Relaxed structures from a DFT study of CH3O adsorbed on Mo(110) precovered with 10.7 F per nm²

They can include metastable forms and reference structures, such as a clean host or a free molecule. Learned potentials proposed many of the starting structures, and made any amorphous part.

A slab (CF12H3Mo64O), relaxed in rev-vdW-DF2 with the first 32 atoms held:
81
Lattice="10.9074 0 0 -3.6358 10.2836 0 0 0 22.5" pbc="T T F"
Mo 0 0 6
Mo 2.727 0 6
Mo 5.454 0 6
Mo 8.181 0 6
Mo -0.909 2.571 6
Mo 1.818 2.571 6
Mo 4.545 2.571 6
Mo 7.272 2.571 6
Mo -1.818 5.142 6
Mo 0.909 5.142 6
Mo 3.636 5.142 6
Mo 6.363 5.142 6
Mo -2.727 7.713 6
Mo 0 7.713 6
Mo 2.727 7.713 6
Mo 5.454 7.713 6
Mo 0.909 1.285 8.226
Mo 3.636 1.285 8.226
Mo 6.363 1.285 8.226
Mo 9.089 1.285 8.226
Mo 0 3.856 8.226
Mo 2.727 3.856 8.226
Mo 5.454 3.856 8.226
Mo 8.181 3.856 8.226
Mo -0.909 6.427 8.226
Mo 1.818 6.427 8.226
Mo 4.545 6.427 8.226
Mo 7.272 6.427 8.226
Mo -1.818 8.998 8.226
Mo 0.909 8.998 8.226
Mo 3.636 8.998 8.226
Mo 6.363 8.998 8.226
Mo 1.855 2.564 10.415
Mo 7.284 2.564 10.41
Mo 0.022 7.706 10.422
Mo 5.455 7.724 10.418
Mo 2.721 0.017 10.462
Mo 10.904 -0.001 10.501
Mo -0.888 2.577 10.454
Mo 4.566 2.557 10.488
Mo -1.812 5.132 10.491
Mo 0.9 5.148 10.467
Mo 3.641 5.146 10.486
Mo 6.377 5.13 10.479
Mo -2.727 7.725 10.453
Mo 2.728 7.701 10.461
Mo 1.834 10.269 10.499
Mo 4.56 10.267 10.538
Mo 9.033 1.287 12.607
Mo 0.158 3.681 12.626
Mo 2.677 3.901 12.622
Mo 4.56 6.411 12.601
Mo 7.174 6.441 12.559
Mo -1.705 8.828 12.603
Mo 0.87 9.05 12.611
Mo 3.583 1.169 12.704
Mo 0.93 1.341 12.688
Mo 6.393 1.376 12.723
Mo 5.689 3.693 12.658
Mo 8.272 3.807 12.667
Mo 1.764 6.359 12.68
Mo -0.872 6.483 12.669
Mo 3.765 8.822 12.656
Mo 6.407 8.885 12.809
O 10.393 0.503 13.98
F 4.008 3.046 14.029
F 8.499 5.683 14.017
F 4.994 0.449 14.131
F 5.759 5.478 14.083
F 3.116 5.568 14.096
F 2.141 8.198 14.069
F 7.709 1.05 14.288
F 2.2 1.054 14.322
F -1.184 3.531 14.252
F 0.361 6.102 14.285
F -2.913 8.573 14.299
F 5 8.699 14.397
C 10.374 0.61 15.439
H 10.265 1.671 15.694
H 9.522 0.029 15.806
H 0.412 0.204 15.813

A slab (CF12H3Mo64O), relaxed in rev-vdW-DF2 with the first 32 atoms held:
81
Lattice="10.9074 0 0 -3.6358 10.2836 0 0 0 22.5" pbc="T T F"
Mo 0 0 6
Mo 2.727 0 6
Mo 5.454 0 6
Mo 8.181 0 6
Mo -0.909 2.571 6
Mo 1.818 2.571 6
Mo 4.545 2.571 6
Mo 7.272 2.571 6
Mo -1.818 5.142 6
Mo 0.909 5.142 6
Mo 3.636 5.142 6
Mo 6.363 5.142 6
Mo -2.727 7.713 6
Mo 0 7.713 6
Mo 2.727 7.713 6
Mo 5.454 7.713 6
Mo 0.909 1.285 8.226
Mo 3.636 1.285 8.226
Mo 6.363 1.285 8.226
Mo 9.089 1.285 8.226
Mo 0 3.856 8.226
Mo 2.727 3.856 8.226
Mo 5.454 3.856 8.226
Mo 8.181 3.856 8.226
Mo -0.909 6.427 8.226
Mo 1.818 6.427 8.226
Mo 4.545 6.427 8.226
Mo 7.272 6.427 8.226
Mo -1.818 8.998 8.226
Mo 0.909 8.998 8.226
Mo 3.636 8.998 8.226
Mo 6.363 8.998 8.226
Mo 5.469 0.003 10.418
Mo 8.202 0.004 10.44
Mo -1.787 5.137 10.443
Mo 6.375 5.142 10.432
Mo 3.629 5.153 10.437
Mo 8.163 7.733 10.445
Mo -3.593 10.273 10.449
Mo 1.824 2.572 10.466
Mo 4.544 2.567 10.486
Mo 7.275 2.563 10.493
Mo 9.984 2.589 10.451
Mo 0.935 5.122 10.505
Mo 0.015 7.724 10.473
Mo 2.742 7.708 10.51
Mo 5.459 7.711 10.498
Mo -0.883 10.273 10.475
Mo 0.863 1.347 12.525
Mo -0.969 6.483 12.519
Mo 9.202 1.123 12.601
Mo 3.828 1.196 12.642
Mo 5.426 3.821 12.557
Mo 7.319 6.274 12.6
Mo 3.571 9.005 12.591
Mo 6.471 1.184 12.688
Mo -0.017 3.704 12.741
Mo 8.181 3.925 12.69
Mo 4.619 6.222 12.733
Mo 1.85 6.385 12.668
Mo 0.856 9.064 12.692
Mo 6.362 9.059 12.697
Mo 2.683 3.923 12.765
Mo -1.846 8.827 12.768
F 2.175 0.713 14.016
F 4.004 2.929 14.109
F 6.692 3.122 14.075
O 3.138 5.593 14.14
F 0.288 5.927 14.112
F 2.184 8.254 14.124
F 4.881 8.343 14.091
F 7.943 0.981 14.266
F 1.359 3.409 14.324
F 9.469 3.696 14.299
F 6.116 6.156 14.304
F -0.41 8.682 14.318
F 7.647 8.843 14.322
C 3.073 5.637 15.592
H 2.08 5.292 15.904
H 3.246 6.674 15.907
H 3.857 4.975 15.981

A slab (CF12H3Mo64O), relaxed in rev-vdW-DF2 with the first 32 atoms held:
81
Lattice="10.9074 0 0 -3.6358 10.2836 0 0 0 22.5" pbc="T T F"
Mo 0 0 6
Mo 2.727 0 6
Mo 5.454 0 6
Mo 8.181 0 6
Mo -0.909 2.571 6
Mo 1.818 2.571 6
Mo 4.545 2.571 6
Mo 7.272 2.571 6
Mo -1.818 5.142 6
Mo 0.909 5.142 6
Mo 3.636 5.142 6
Mo 6.363 5.142 6
Mo -2.727 7.713 6
Mo 0 7.713 6
Mo 2.727 7.713 6
Mo 5.454 7.713 6
Mo 0.909 1.285 8.226
Mo 3.636 1.285 8.226
Mo 6.363 1.285 8.226
Mo 9.089 1.285 8.226
Mo 0 3.856 8.226
Mo 2.727 3.856 8.226
Mo 5.454 3.856 8.226
Mo 8.181 3.856 8.226
Mo -0.909 6.427 8.226
Mo 1.818 6.427 8.226
Mo 4.545 6.427 8.226
Mo 7.272 6.427 8.226
Mo -1.818 8.998 8.226
Mo 0.909 8.998 8.226
Mo 3.636 8.998 8.226
Mo 6.363 8.998 8.226
Mo 1.826 2.554 10.416
Mo 7.254 2.554 10.438
Mo 6.347 5.135 10.432
Mo 0.017 7.698 10.413
Mo 5.445 7.703 10.412
Mo 4.549 10.28 10.416
Mo -0.889 2.558 10.469
Mo 4.545 2.563 10.545
Mo -1.807 5.13 10.486
Mo 0.911 5.113 10.463
Mo 3.654 5.135 10.537
Mo -2.721 7.703 10.48
Mo 2.737 7.693 10.506
Mo -3.631 10.278 10.496
Mo -0.903 10.255 10.468
Mo 1.821 10.282 10.482
Mo 3.605 1.296 12.637
Mo 9.034 1.348 12.625
Mo 8.157 3.948 12.588
Mo -0.82 6.393 12.62
Mo 1.793 6.523 12.632
Mo 7.231 6.515 12.588
Mo 3.741 9.011 12.575
Mo 6.369 9.076 12.609
Mo 0.964 1.235 12.675
Mo 6.539 1.22 12.69
Mo 0.196 3.669 12.677
Mo 2.654 3.788 12.665
Mo -1.568 8.866 12.673
Mo 0.9 8.962 12.698
Mo 5.667 3.915 12.763
Mo 4.757 6.441 12.779
O 10.287 0.411 13.991
F 2.879 5.411 14.036
F 8.461 5.598 14.042
F 4.832 0.321 14.073
F 9.326 3.003 14.084
F 0.132 5.253 14.149
F 7.632 8.149 14.059
F 2.003 0.168 14.218
F 3.642 2.78 14.181
F 6.295 2.54 14.296
F 1.602 7.846 14.298
F 4.324 7.872 14.293
F 5.372 5.168 14.39
C 10.2 0.362 15.444
H 5.644 10.111 15.713
H 10.175 1.394 15.817
H -3.46 10.117 15.82

A slab (CF12H3Mo64O), relaxed in rev-vdW-DF2 with the first 32 atoms held:
81
Lattice="10.9074 0 0 -3.6358 10.2836 0 0 0 22.5" pbc="T T F"
Mo 0 0 6
Mo 2.727 0 6
Mo 5.454 0 6
Mo 8.181 0 6
Mo -0.909 2.571 6
Mo 1.818 2.571 6
Mo 4.545 2.571 6
Mo 7.272 2.571 6
Mo -1.818 5.142 6
Mo 0.909 5.142 6
Mo 3.636 5.142 6
Mo 6.363 5.142 6
Mo -2.727 7.713 6
Mo 0 7.713 6
Mo 2.727 7.713 6
Mo 5.454 7.713 6
Mo 0.909 1.285 8.226
Mo 3.636 1.285 8.226
Mo 6.363 1.285 8.226
Mo 9.089 1.285 8.226
Mo 0 3.856 8.226
Mo 2.727 3.856 8.226
Mo 5.454 3.856 8.226
Mo 8.181 3.856 8.226
Mo -0.909 6.427 8.226
Mo 1.818 6.427 8.226
Mo 4.545 6.427 8.226
Mo 7.272 6.427 8.226
Mo -1.818 8.998 8.226
Mo 0.909 8.998 8.226
Mo 3.636 8.998 8.226
Mo 6.363 8.998 8.226
Mo 1.841 2.565 10.413
Mo 7.263 2.566 10.412
Mo 0.019 7.689 10.422
Mo 5.465 7.692 10.411
Mo 4.529 10.273 10.447
Mo 5.455 0.001 10.515
Mo -0.894 2.559 10.472
Mo 4.555 2.558 10.517
Mo 0.927 5.125 10.492
Mo 3.644 5.142 10.494
Mo 9.087 5.136 10.489
Mo 6.364 5.155 10.455
Mo -2.721 7.714 10.469
Mo 2.723 7.707 10.483
Mo -3.616 10.276 10.48
Mo -0.903 10.26 10.468
Mo 0.957 1.233 12.645
Mo 3.6 1.339 12.642
Mo 9.045 1.373 12.574
Mo 5.589 3.777 12.558
Mo 8.188 3.893 12.599
Mo -0.897 6.417 12.622
Mo 3.855 8.946 12.632
Mo 6.353 9.047 12.625
Mo 0.231 3.678 12.658
Mo 2.687 3.789 12.719
Mo 7.228 6.391 12.687
Mo 1.894 6.502 12.695
Mo 4.559 6.494 12.689
Mo -1.6 8.833 12.659
Mo 0.864 8.928 12.692
Mo 6.528 1.292 12.785
F 4.767 0.283 14.039
O 10.286 0.425 13.961
F 9.455 3.054 14.085
F 0.298 5.444 14.07
F 3.126 5.473 14.101
F 8.55 5.543 14.096
F 7.632 8.167 14.069
F 2.002 0.162 14.168
F 3.396 2.678 14.306
F 6.133 2.686 14.329
F 5.832 6.124 14.294
F 1.588 7.851 14.316
F 3.583 10.172 14.311
C 10.224 0.423 15.418
H 9.226 0.074 15.714
H -0.512 1.449 15.767
H -3.537 10.035 15.79

A slab (F12Mo64), relaxed in rev-vdW-DF2 with the first 32 atoms held:
76
Lattice="10.9074 0 0 -3.6358 10.2836 0 0 0 22.5" pbc="T T F"
Mo 0 0 6
Mo 2.727 0 6
Mo 5.454 0 6
Mo 8.181 0 6
Mo -0.909 2.571 6
Mo 1.818 2.571 6
Mo 4.545 2.571 6
Mo 7.272 2.571 6
Mo -1.818 5.142 6
Mo 0.909 5.142 6
Mo 3.636 5.142 6
Mo 6.363 5.142 6
Mo -2.727 7.713 6
Mo 0 7.713 6
Mo 2.727 7.713 6
Mo 5.454 7.713 6
Mo 0.909 1.285 8.226
Mo 3.636 1.285 8.226
Mo 6.363 1.285 8.226
Mo 9.089 1.285 8.226
Mo 0 3.856 8.226
Mo 2.727 3.856 8.226
Mo 5.454 3.856 8.226
Mo 8.181 3.856 8.226
Mo -0.909 6.427 8.226
Mo 1.818 6.427 8.226
Mo 4.545 6.427 8.226
Mo 7.272 6.427 8.226
Mo -1.818 8.998 8.226
Mo 0.909 8.998 8.226
Mo 3.636 8.998 8.226
Mo 6.363 8.998 8.226
Mo 0.033 -0.001 10.437
Mo 1.843 2.554 10.436
Mo 7.293 2.554 10.435
Mo 0.012 7.705 10.415
Mo -0.906 2.574 10.467
Mo 4.564 2.561 10.475
Mo -1.802 5.138 10.479
Mo 0.904 5.127 10.473
Mo 3.644 5.136 10.482
Mo 6.364 5.133 10.467
Mo -2.722 7.726 10.492
Mo 2.73 7.706 10.478
Mo 5.467 7.727 10.454
Mo -0.884 10.268 10.475
Mo 1.842 10.261 10.497
Mo 4.564 10.268 10.5
Mo 0.915 1.321 12.575
Mo 2.726 3.831 12.633
Mo 8.161 3.844 12.631
Mo 1.798 6.415 12.626
Mo 4.589 6.354 12.591
Mo 7.23 6.356 12.554
Mo -0.876 6.457 12.644
Mo 9.255 1.16 12.672
Mo 3.718 1.26 12.657
Mo 6.408 1.351 12.674
Mo 0.2 3.705 12.679
Mo 5.656 3.677 12.693
Mo -1.674 8.847 12.672
Mo 3.771 8.85 12.655
Mo 0.895 8.966 12.653
Mo 6.384 9.076 12.734
F 8.542 5.576 14.038
F 4.957 0.33 14.1
F 2.142 0.584 14.096
F 3.926 2.972 14.136
F 9.426 3.017 14.084
F 5.727 5.445 14.12
F 0.28 5.492 14.134
F 3.059 5.521 14.057
F 2.138 8.11 14.125
F 7.741 0.811 14.187
F 7.801 8.621 14.229
F 5.053 8.484 14.296
